Relaxed structures from a DFT study of the aqueous cleavage of the Si-O bond of Si(CH3)(OH)2-OH (a cluster model of a low-k organosilicate) by HF2⁻; 3 further explicit waters

They can include metastable forms and fragments. Learned potentials proposed many of the starting structures.

The reactants' complex (1 C, 2 F, 13 H, 6 O and 1 Si atoms, charge -1, singlet), relaxed in B3LYP-D4 in a continuum of water:
23
pbc="F F F"
C -3.065 -1.336 1.316
Si -1.447 -0.748 0.655
O -1.58 -0.598 -0.984
O -0.273 -1.844 1.028
O -1.116 0.71 1.35
F 1.256 1.859 1.186
F 3.082 0.453 1.324
O 2.051 -1.495 -0.323
O 1.147 2.574 -1.363
O 0.762 0.05 -2.24
H -3.008 -1.494 2.404
H -3.359 -2.288 0.845
H -3.859 -0.597 1.12
H -0.769 -0.37 -1.501
H 0.599 -1.764 0.558
H -0.212 1.108 1.281
H 2.519 -0.841 0.238
H 2.253 1.103 1.277
H 1.698 -0.968 -1.076
H 0.36 3.125 -1.491
H 1.17 2.377 -0.393
H 0.912 1.006 -2.012
H 0.878 -0.024 -3.199

The products' complex (1 C, 2 F, 13 H, 6 O and 1 Si atoms, charge -1, singlet), relaxed in B3LYP-D4 in a continuum of water:
23
pbc="F F F"
C -0.155 -2.873 -1.129
Si 0.75 -1.282 -1.006
O 1.065 -0.898 0.546
O -0.062 -0.092 -1.784
O 0.896 2.334 -1.238
F 2.188 -1.437 -1.762
F 1.748 1.469 1.044
O -2.619 0.196 -0.425
O -0.212 2.138 2.623
O -1.343 -0.335 2.03
H -0.322 -3.146 -2.183
H -1.135 -2.792 -0.633
H 0.413 -3.682 -0.645
H 1.382 0.045 0.77
H 0.275 0.845 -1.669
H 1.648 2.589 -1.794
H 1.289 2.091 -0.351
H -2.257 0.024 0.475
H -1.831 0.135 -0.999
H -0.686 2.87 2.202
H 0.558 1.944 2.019
H -0.545 -0.706 1.601
H -1.043 0.563 2.308

An intermediate (1 C, 2 F, 13 H, 6 O and 1 Si atoms, charge -1, singlet), relaxed in B3LYP-D4 in a continuum of water:
23
pbc="F F F"
C 2.554 -1.365 0.105
Si 1.247 -0.028 0.235
O 0.172 0.002 1.553
O 1.165 1.231 -0.906
O 0.05 -0.948 -0.726
F -0.508 -3.181 -0.143
F 2.358 0.986 1.188
O -2.535 0.038 1.606
O -1.103 2.507 -1.744
O -2.488 0.18 -1.172
H 2.22 -2.262 -0.435
H 3.44 -0.963 -0.414
H 2.889 -1.668 1.11
H 0.526 0.497 2.306
H 1.759 1.961 -0.674
H -0.811 -0.509 -0.919
H -0.248 -2.183 -0.394
H -1.545 -0.023 1.621
H -2.845 -0.825 1.919
H -1.253 3.236 -1.123
H -0.268 2.075 -1.434
H -2.645 0.164 -0.2
H -2.133 1.079 -1.359

An intermediate (1 C, 2 F, 13 H, 6 O and 1 Si atoms, charge -1, singlet), relaxed in B3LYP-D4 in a continuum of water:
23
pbc="F F F"
C 0.892 2.615 0.67
Si -0.218 1.232 1.256
O -0.339 0.601 -0.543
O -1.89 1.333 1.15
O 0.49 -0.249 1.647
F -0.24 1.723 2.916
F -1.872 -1.239 -1.236
O -0.013 -2.235 -2.761
O -1.017 -2.529 0.933
O 1.789 -0.427 -1.796
H 1.385 3.135 1.503
H 1.667 2.237 -0.016
H 0.298 3.355 0.107
H -0.446 -1.8 1.255
H -2.302 1.61 1.981
H 0.722 -0.315 2.586
H -1.024 -0.124 -0.787
H 0.518 0.296 -0.954
H 0.138 -3.15 -2.481
H -0.769 -1.908 -2.195
H -1.412 -2.141 0.115
H 1.243 -1.164 -2.175
H 2.4 -0.855 -1.177

An intermediate (1 C, 2 F, 13 H, 6 O and 1 Si atoms, charge -1, singlet), relaxed in B3LYP-D4 in a continuum of water:
23
pbc="F F F"
C -1.967 1.778 0.235
Si -1.107 0.601 1.402
O -0.118 1.18 2.628
O -1.024 -1.005 1.029
O 0.582 0.97 0.29
F 1.002 -2.364 0.102
F -2.441 0.382 2.448
O 0.852 -2.106 -2.436
O 0.391 0.558 -2.361
O 2.645 -0.616 0.981
H -1.627 2.809 0.425
H -3.059 1.75 0.368
H -1.739 1.549 -0.817
H -0.548 1.148 3.495
H -0.221 -1.431 0.628
H 0.899 -2.26 -1.443
H 1.399 0.477 0.573
H 0.102 -2.637 -2.743
H 0.504 -0.425 -2.463
H -0.514 0.742 -2.656
H 0.492 0.815 -0.691
H 2.095 -1.377 0.625
H 3.403 -0.538 0.382
